Relaxed crystal structures

NaInAl2Se4 (I422), relaxed in r2SCAN+rVV10:
{"group": "I422", "cell": {"a": 7.813, "c": 6.316}, "sites": [["In", "2a", 0, 0, 0], ["Na", "2b", 0, 0, 0.5], ["Al", "4c", 0, 0.5, 0], ["Se", "8j", 0.1649, 0.6649, 0.25]]}

BaIn2Al4Se8 (P422), relaxed in r2SCAN+rVV10:
{"group": "P422", "cell": {"a": 8.117, "c": 6.069}, "sites": [["In", "2g", 0, 0, 0.2489], ["Ba", "1c", 0.5, 0.5, 0], ["Al", "2e", 0.5, 0, 0], ["Al", "2f", 0.5, 0, 0.5], ["Se", "8p", 0.163, 0.659, 0.2506]]}

MgScInSe4 (Imma), relaxed in r2SCAN+rVV10:
{"group": "Imma", "cell": {"a": 7.854, "b": 7.943, "c": 11.329}, "sites": [["In", "4a", 0, 0, 0], ["Sc", "4d", 0.25, 0.25, 0.75], ["Mg", "4e", 0, 0.25, 0.3727], ["Se", "8h", 0, 0.984, 0.2455], ["Se", "8i", 0.2616, 0.25, 0.51]]}

KY2InSe4 (P2/m), relaxed in r2SCAN+rVV10:
{"group": "P2/m", "cell": {"a": 7.167, "b": 4.144, "c": 7.987, "beta": 107.44}, "sites": [["In", "1a", 0, 0, 0], ["K", "1e", 0.5, 0.5, 0], ["Y", "1g", 0.5, 0, 0.5], ["Y", "1f", 0, 0.5, 0.5], ["Se", "2m", 0.2351, 0, 0.7085], ["Se", "2n", 0.7375, 0.5, 0.7092]]}

RbY2InSe4 (P2/m), relaxed in r2SCAN+rVV10:
{"group": "P2/m", "cell": {"a": 7.188, "b": 4.155, "c": 8.155, "beta": 107.09}, "sites": [["Rb", "1a", 0, 0, 0], ["Y", "1f", 0, 0.5, 0.5], ["Y", "1g", 0.5, 0, 0.5], ["In", "1e", 0.5, 0.5, 0], ["Se", "2m", 0.2375, 0, 0.7047], ["Se", "2n", 0.2686, 0.5, 0.2982]]}

RbY2InSe4 (R-3m), relaxed in r2SCAN+rVV10:
{"group": "R-3m", "cell": {"a": 4.157, "c": 46.663}, "sites": [["In", "3a", 0, 0, 0], ["Rb", "3b", 0, 0, 0.5], ["Y", "6c", 0, 0, 0.2518], ["Se", "6c", 0, 0, 0.1153], ["Se", "6c", 0, 0, 0.3808]]}

KTlYInSe4 (P2/m), relaxed in r2SCAN:
{"group": "P2/m", "cell": {"a": 7.157, "b": 4.108, "c": 8.12, "beta": 107.49}, "sites": [["Tl", "1a", 0, 0, 0], ["K", "1e", 0.5, 0.5, 0], ["Y", "1g", 0.5, 0, 0.5], ["In", "1f", 0, 0.5, 0.5], ["Se", "2m", 0.2239, 0, 0.6975], ["Se", "2n", 0.739, 0.5, 0.7045]]}

CsY2InSe4 (Pm), relaxed in r2SCAN:
{"group": "Pm", "cell": {"a": 7.194, "b": 4.18, "c": 8.943, "beta": 105.62}, "sites": [["In", "1a", 0.017, 0, 0.05], ["Cs", "1b", 0.4825, 0.5, -0.0665], ["Y", "1a", 0.4961, 0, 0.4529], ["Y", "1b", -0.0099, 0.5, 0.4531], ["Se", "1a", 0.2187, 0, 0.6244], ["Se", "1a", 0.7649, 0, 0.2575], ["Se", "1b", 0.7142, 0.5, 0.6248], ["Se", "1b", 0.2545, 0.5, 0.2545]]}

CsY3In2Se6 (P-1), relaxed in r2SCAN+rVV10:
{"group": "P-1", "cell": {"a": 7.11, "b": 7.114, "c": 8.841, "alpha": 82.28, "beta": 105.58, "gamma": 120.02}, "sites": [["Cs", "1a", 0, 0, 0], ["In", "2i", 0.3663, 0.6662, 0.0996], ["Y", "1f", 0.5, 0, 0.5], ["Y", "2i", 0.8341, 0.6671, 0.5], ["Se", "2i", 0.2345, 0.0035, 0.6888], ["Se", "2i", 0.5615, 0.6617, 0.6884], ["Se", "2i", 0.893, 0.3349, 0.6887]]}

KY3In2Se6 (C2/m), relaxed in r2SCAN:
{"group": "C2/m", "cell": {"a": 7.199, "b": 12.468, "c": 8.053, "beta": 107.33}, "sites": [["K", "2a", 0, 0, 0], ["Y", "2d", 0, 0.5, 0.5], ["Y", "4h", 0, 0.167, 0.5], ["In", "4g", 0, 0.3336, 0], ["Se", "4i", 0.2374, 0, 0.7075], ["Se", "8j", 0.2349, 0.3325, 0.7072]]}

CsSc3In2Se6 (P-1), relaxed in r2SCAN:
{"group": "P-1", "cell": {"a": 6.779, "b": 6.781, "c": 9.105, "alpha": 82.88, "beta": 104.27, "gamma": 120.01}, "sites": [["Cs", "1a", 0, 0, 0], ["In", "2i", 0.3753, 0.6687, 0.1241], ["Sc", "1f", 0.5, 0, 0.5], ["Sc", "2i", 0.8301, 0.6654, 0.5], ["Se", "2i", 0.2251, 0.0011, 0.6719], ["Se", "2i", 0.5566, 0.6647, 0.6729], ["Se", "2i", 0.889, 0.3338, 0.6717]]}

CsLa3In2Se6 (P-1), relaxed in r2SCAN:
{"group": "P-1", "cell": {"a": 7.593, "b": 7.603, "c": 8.991, "alpha": 81.99, "beta": 106.45, "gamma": 120.01}, "sites": [["Cs", "1a", 0, 0, 0], ["In", "2i", 0.3687, 0.6638, 0.1066], ["La", "1f", 0.5, 0, 0.5], ["La", "2i", 0.8371, 0.6673, 0.5], ["Se", "2i", 0.2402, 0.0109, 0.6918], ["Se", "2i", 0.5652, 0.6583, 0.6898], ["Se", "2i", 0.8882, 0.333, 0.6926]]}

RbY3In2Se6 (P-1), relaxed in r2SCAN+rVV10:
{"group": "P-1", "cell": {"a": 7.144, "b": 7.144, "c": 8.272, "alpha": 81.71, "beta": 106.73, "gamma": 120.02}, "sites": [["Rb", "1a", 0, 0, 0], ["In", "2i", 0.3505, 0.6667, 0.0509], ["Y", "1f", 0.5, 0, 0.5], ["Y", "2i", 0.8338, 0.6667, 0.4999], ["Se", "2i", 0.2384, 0.0024, 0.702], ["Se", "2i", 0.5653, 0.6622, 0.7016], ["Se", "2i", 0.8983, 0.3355, 0.7018]]}
